Relaxed structures: Fm-3m MgO(100) on R-3m LiRhO2(0001)

7 cells of MgO(100) on 8 of LiRhO2(0001), with [011] along [1-210]; the film is strained by +2.5% and +1.5% in the plane and −0.9% along its normal. The learned potential PET-MAD placed the film on the substrate, for up to three pairs of terminations. DFT then relaxed up to 6 Å on each side of the interface, with the rest of the substrate held and the rest of the film rigid, and the same atoms of each slab alone.

The interface (32 Li, 63 Mg, 127 O and 32 Rh atoms), relaxed in r2SCAN+rVV10:
254
Lattice="3.0343 0 0 0 21.0224 0 0 0 50.4" pbc="T T F"
Li 0 3.55 7.134
Li 0 8.806 7.134
Li 0 14.061 7.134
Li 0 19.317 7.134
O 1.516 2.678 7.907
O 1.516 7.934 7.907
O 1.516 13.189 7.907
O 1.516 18.445 7.907
O 3.033 5.221 7.978
O 3.033 10.477 7.978
O 3.033 15.733 7.978
O 3.033 20.988 7.978
Rh 3.033 1.746 8.997
Rh 3.033 7.002 8.997
Rh 3.033 12.257 8.997
Rh 3.033 17.513 8.997
Rh 1.516 4.392 9.068
Rh 1.516 9.648 9.068
Rh 1.516 14.903 9.068
Rh 1.516 20.159 9.068
O 1.514 0.913 10.101
O 3.033 3.472 10.133
O 1.514 6.169 10.101
O 3.033 8.728 10.133
O 1.514 11.424 10.101
O 3.033 13.984 10.133
O 1.514 16.68 10.101
O 3.033 19.239 10.133
Li 1.521 2.633 11.346
Li 1.521 7.888 11.346
Li 1.521 13.144 11.346
Li 1.521 18.4 11.346
Li 0.005 5.253 11.363
Li 0.005 10.509 11.363
Li 0.005 15.764 11.363
Li 0.005 21.02 11.363
O 0 1.752 12.581
O 1.517 4.38 12.581
O 0 7.008 12.581
O 1.517 9.635 12.581
O 0 12.263 12.581
O 1.517 14.891 12.581
O 0 17.519 12.581
O 1.517 20.146 12.581
Rh 1.517 0.876 13.666
Rh 0 3.504 13.666
Rh 1.517 6.131 13.666
Rh 0 8.759 13.666
Rh 1.517 11.387 13.666
Rh 0 14.015 13.666
Rh 1.517 16.643 13.666
Rh 0 19.27 13.666
O 0 0 14.752
O 1.517 2.628 14.752
O 0 5.256 14.752
O 1.517 7.883 14.752
O 0 10.511 14.752
O 1.517 13.139 14.752
O 0 15.767 14.752
O 1.517 18.395 14.752
Li 0 1.752 15.995
Li 1.517 4.38 15.995
Li 0 7.008 15.995
Li 1.517 9.635 15.995
Li 0 12.263 15.995
Li 1.517 14.891 15.995
Li 0 17.519 15.995
Li 1.517 20.146 15.995
O 1.517 0.876 17.239
O 0 3.504 17.239
O 1.517 6.131 17.239
O 0 8.759 17.239
O 1.517 11.387 17.239
O 0 14.015 17.239
O 1.517 16.643 17.239
O 0 19.27 17.239
Rh 0 0 18.324
Rh 1.517 2.628 18.324
Rh 0 5.256 18.324
Rh 1.517 7.883 18.324
Rh 0 10.511 18.324
Rh 1.517 13.139 18.324
Rh 0 15.767 18.324
Rh 1.517 18.395 18.324
O 0 1.752 19.409
O 1.517 4.38 19.409
O 0 7.008 19.409
O 1.517 9.635 19.409
O 0 12.263 19.409
O 1.517 14.891 19.409
O 0 17.519 19.409
O 1.517 20.146 19.409
Li 1.517 6.146 20.616
Li 0 8.711 20.588
Li 1.518 11.367 20.579
Li 1.515 0.933 20.684
Li 0 3.526 20.68
Li 0 13.996 20.675
Li 1.513 16.626 20.687
Li 3.03 19.284 20.729
O 1.518 7.864 21.732
O 0.001 10.501 21.739
O 1.518 2.656 21.932
O 0 5.219 21.87
O 1.518 13.171 21.89
O 0.001 15.724 22.016
O 1.518 18.422 22.029
O 0.001 21.007 22.04
Rh 1.518 9.622 22.797
Rh 0.001 7.017 22.855
Rh 0.001 12.203 22.887
Rh 0 1.786 23.032
Rh 1.518 4.445 22.998
Rh 1.518 14.833 23.093
Rh 0.001 17.481 23.076
Rh 1.518 20.174 23.146
O 0.001 8.778 23.895
O 1.518 11.289 23.877
O 1.518 6.257 23.951
O 1.518 0.968 24.116
O 0.001 3.58 24.129
O 1.518 16.587 24.123
O 0.001 13.83 24.165
O 0.001 19.223 24.259
Li 1.518 8.199 24.843
Li 1.518 2.733 24.918
Li 1.518 12.766 24.914
Li 1.518 18.235 24.968
O 1.518 2.832 26.747
Mg 0.001 4.376 26.732
O 1.518 8.816 26.676
Mg 0.001 10.399 26.667
O 1.519 11.969 26.701
Mg 0.001 16.374 26.744
Mg 0.001 1.273 26.818
O 1.518 5.848 26.85
O 1.518 14.911 26.837
O 1.518 17.921 26.765
Mg 0.001 19.464 26.792
Mg 0.001 7.262 26.882
Mg 0.001 13.518 26.859
O 1.518 20.877 26.863
Mg 1.518 8.883 28.826
O 0.002 10.382 28.776
Mg 1.519 11.896 28.823
O 0.001 1.371 28.881
Mg 1.518 2.855 28.851
O 0.001 4.348 28.863
Mg 1.518 5.827 28.89
O 0.001 7.385 28.878
O 0.002 13.386 28.877
Mg 1.518 14.928 28.888
O 0.001 16.404 28.865
Mg 1.518 17.901 28.852
O 0.001 19.382 28.885
Mg 1.518 20.878 28.897
Mg 0.001 1.369 30.945
O 1.518 2.871 30.945
Mg 0.001 4.355 30.944
O 1.518 5.873 30.942
Mg 0.001 7.379 30.936
O 1.518 8.891 30.919
Mg 0.001 10.382 30.921
O 1.519 11.87 30.918
Mg 0.001 13.384 30.936
O 1.519 14.885 30.944
Mg 0.001 16.4 30.944
O 1.518 17.885 30.947
Mg 0.001 19.383 30.947
O 1.518 20.89 30.953
O 0.001 1.369 33.015
Mg 1.518 2.87 33.015
O 0.001 4.372 33.015
Mg 1.518 5.873 33.015
O 0.001 7.375 33.015
Mg 1.518 8.877 33.015
O 0.001 10.378 33.015
Mg 1.518 11.88 33.015
O 0.001 13.382 33.015
Mg 1.518 14.883 33.015
O 0.001 16.385 33.015
Mg 1.518 17.886 33.015
O 0.001 19.388 33.015
Mg 1.518 20.89 33.015
Mg 0.001 1.369 35.09
O 1.518 2.87 35.09
Mg 0.001 4.372 35.09
O 1.518 5.873 35.09
Mg 0.001 7.375 35.09
O 1.518 8.877 35.09
Mg 0.001 10.378 35.09
O 1.518 11.88 35.09
Mg 0.001 13.382 35.09
O 1.518 14.883 35.09
Mg 0.001 16.385 35.09
O 1.518 17.886 35.09
Mg 0.001 19.388 35.09
O 1.518 20.89 35.09
O 0.001 1.369 37.164
Mg 1.518 2.87 37.164
O 0.001 4.372 37.164
Mg 1.518 5.873 37.164
O 0.001 7.375 37.164
Mg 1.518 8.877 37.164
O 0.001 10.378 37.164
Mg 1.518 11.88 37.164
O 0.001 13.382 37.164
Mg 1.518 14.883 37.164
O 0.001 16.385 37.164
Mg 1.518 17.886 37.164
O 0.001 19.388 37.164
Mg 1.518 20.89 37.164
Mg 3.033 1.368 39.241
O 1.517 2.87 39.226
Mg 3.033 4.372 39.241
O 1.517 5.873 39.226
Mg 3.033 7.375 39.241
O 1.517 8.876 39.226
Mg 3.033 10.378 39.241
O 1.517 11.879 39.226
Mg 3.033 13.381 39.241
O 1.517 14.883 39.226
Mg 3.033 16.384 39.241
O 1.517 17.886 39.226
Mg 3.033 19.387 39.241
O 1.517 20.889 39.226
O 3.033 1.368 41.298
Mg 1.517 2.871 41.316
O 3.033 4.371 41.298
Mg 1.517 5.874 41.316
O 3.033 7.375 41.298
Mg 1.517 8.877 41.316
O 3.033 10.378 41.298
Mg 1.517 11.88 41.316
O 3.033 13.381 41.298
Mg 1.517 14.884 41.316
O 3.033 16.384 41.298
Mg 1.517 17.887 41.316
O 3.033 19.387 41.298
Mg 1.517 20.89 41.316
Mg 3.033 1.369 43.382
O 1.517 2.87 43.404
Mg 3.033 4.372 43.382
O 1.517 5.873 43.404
Mg 3.033 7.375 43.382
O 1.517 8.876 43.404
Mg 3.033 10.378 43.382
O 1.517 11.88 43.404
Mg 3.033 13.381 43.382
O 1.517 14.883 43.404
Mg 3.033 16.384 43.382
O 1.517 17.886 43.404
Mg 3.033 19.388 43.382
O 1.517 20.889 43.404

The strained slab of Fm-3m MgO(100) alone (63 Mg and 63 O atoms), relaxed in r2SCAN+rVV10:
126
Lattice="3.0343 0 0 0 21.0224 0 0 0 30.24" pbc="T T F"
Mg 0.003 1.355 6.833
O 1.521 2.857 6.79
Mg 0.003 4.358 6.833
O 1.521 5.86 6.79
Mg 0.003 7.361 6.833
O 1.521 8.863 6.79
Mg 0.003 10.364 6.833
O 1.521 11.866 6.79
Mg 0.003 13.368 6.833
O 1.521 14.869 6.79
Mg 0.003 16.371 6.833
O 1.521 17.872 6.79
Mg 0.003 19.374 6.833
O 1.521 20.876 6.79
O 0.003 1.355 8.895
Mg 1.521 2.857 8.887
O 0.003 4.358 8.895
Mg 1.521 5.86 8.887
O 0.003 7.361 8.895
Mg 1.521 8.863 8.887
O 0.003 10.364 8.895
Mg 1.521 11.866 8.887
O 0.003 13.368 8.895
Mg 1.521 14.869 8.887
O 0.003 16.371 8.895
Mg 1.521 17.872 8.887
O 0.003 19.374 8.895
Mg 1.521 20.876 8.887
Mg 0.004 1.355 10.969
O 1.521 2.857 10.968
Mg 0.004 4.358 10.969
O 1.521 5.86 10.968
Mg 0.004 7.361 10.969
O 1.521 8.863 10.968
Mg 0.004 10.364 10.969
O 1.521 11.866 10.968
Mg 0.004 13.368 10.969
O 1.521 14.869 10.968
Mg 0.004 16.371 10.969
O 1.521 17.872 10.968
Mg 0.004 19.374 10.969
O 1.521 20.876 10.968
O 0.004 1.355 13.046
Mg 1.521 2.857 13.046
O 0.004 4.358 13.046
Mg 1.521 5.86 13.046
O 0.004 7.361 13.046
Mg 1.521 8.863 13.046
O 0.004 10.364 13.046
Mg 1.521 11.866 13.046
O 0.004 13.368 13.046
Mg 1.521 14.869 13.046
O 0.004 16.371 13.046
Mg 1.521 17.872 13.046
O 0.004 19.374 13.046
Mg 1.521 20.876 13.046
Mg 0.004 1.355 15.12
O 1.521 2.857 15.12
Mg 0.004 4.358 15.12
O 1.521 5.86 15.12
Mg 0.004 7.361 15.12
O 1.521 8.863 15.12
Mg 0.004 10.364 15.12
O 1.521 11.866 15.12
Mg 0.004 13.368 15.12
O 1.521 14.869 15.12
Mg 0.004 16.371 15.12
O 1.521 17.872 15.12
Mg 0.004 19.374 15.12
O 1.521 20.876 15.12
O 0.004 1.355 17.195
Mg 1.521 2.857 17.195
O 0.004 4.358 17.195
Mg 1.521 5.86 17.195
O 0.004 7.361 17.195
Mg 1.521 8.863 17.195
O 0.004 10.364 17.195
Mg 1.521 11.866 17.195
O 0.004 13.368 17.195
Mg 1.521 14.869 17.195
O 0.004 16.371 17.195
Mg 1.521 17.872 17.195
O 0.004 19.374 17.195
Mg 1.521 20.876 17.195
Mg 0.001 1.355 19.272
O 1.519 2.856 19.256
Mg 0.001 4.358 19.272
O 1.519 5.859 19.256
Mg 0.001 7.361 19.272
O 1.519 8.862 19.256
Mg 0.001 10.364 19.272
O 1.519 11.866 19.256
Mg 0.001 13.367 19.272
O 1.519 14.869 19.256
Mg 0.001 16.37 19.272
O 1.519 17.872 19.256
Mg 0.001 19.374 19.272
O 1.519 20.875 19.256
O 0.001 1.354 21.328
Mg 1.519 2.857 21.346
O 0.001 4.357 21.328
Mg 1.519 5.86 21.346
O 0.001 7.361 21.328
Mg 1.519 8.863 21.346
O 0.001 10.364 21.328
Mg 1.519 11.867 21.346
O 0.001 13.367 21.328
Mg 1.519 14.87 21.346
O 0.001 16.37 21.328
Mg 1.519 17.873 21.346
O 0.001 19.373 21.328
Mg 1.519 20.876 21.346
Mg 0.002 1.355 23.412
O 1.519 2.856 23.434
Mg 0.002 4.358 23.412
O 1.519 5.859 23.434
Mg 0.002 7.361 23.412
O 1.519 8.863 23.434
Mg 0.002 10.364 23.412
O 1.519 11.866 23.434
Mg 0.002 13.367 23.412
O 1.519 14.869 23.434
Mg 0.002 16.371 23.412
O 1.519 17.872 23.434
Mg 0.002 19.374 23.412
O 1.519 20.875 23.434
